Relaxed point defects in SnS (Pnma)

Each is one defect in a periodic cell, named by the atoms that it adds and removes. Nearby atoms may have rearranged, and its site needn't be the most stable one. Unless it was free, the lattice is the bulk crystal's, which may come from another functional.

One S vacancy (S23Sn24, charge -3, atomic moments summing to 0.5 μB), relaxed in r2SCAN+rVV10:
47
Lattice="0 -3.9559 -8.8891 0 -11.8678 0 -11.1759 0 -4.4445" pbc="T T T"
Sn -9.868 -14.712 -12.729
Sn -9.864 -6.861 -12.697
Sn -9.903 -10.884 -12.625
S -9.552 -4.894 -10.969
S -9.513 -12.867 -10.92
S -9.554 -8.904 -10.904
Sn -6.94 -8.938 -10.491
Sn -6.912 -4.923 -10.544
Sn -6.63 -12.877 -10.362
Sn -1.357 -4.97 -9.315
S -4.067 -12.801 -9.021
S -3.964 -8.805 -8.999
S -4.005 -4.878 -8.981
S -7.199 -6.942 -8.774
S -7.102 -10.876 -8.658
S -7.205 -3.025 -8.741
Sn -9.832 -2.909 -8.302
Sn -9.852 -10.82 -8.19
Sn -9.836 -6.892 -8.239
Sn -4.275 -10.861 -7.31
Sn -4.179 -6.854 -7.219
Sn -4.231 -2.864 -7.24
S -1.591 -6.836 -6.824
S -1.671 -2.883 -6.827
S -1.614 -10.832 -6.738
S -9.513 -12.896 -6.487
S -9.55 -4.921 -6.51
S -9.504 -8.83 -6.44
Sn -6.921 -12.858 -6.062
Sn -6.909 -8.873 -6.056
Sn -6.926 -4.975 -6.008
Sn -1.336 -4.894 -5.076
Sn -1.414 -12.754 -4.971
Sn -1.45 -8.901 -4.898
S -3.963 -4.839 -4.564
S -4.031 -12.767 -4.548
S -4.068 -8.781 -4.509
S -7.244 -10.893 -4.343
S -7.245 -6.928 -4.272
S -7.189 -3.003 -4.278
Sn -4.21 -2.89 -2.795
Sn -4.205 -10.776 -2.71
Sn -4.109 -6.832 -2.727
S -1.591 -6.808 -2.411
Sn -1.356 -10.68 -2.346
S -1.616 -2.925 -2.342
Sn -1.34 -4.974 -0.662
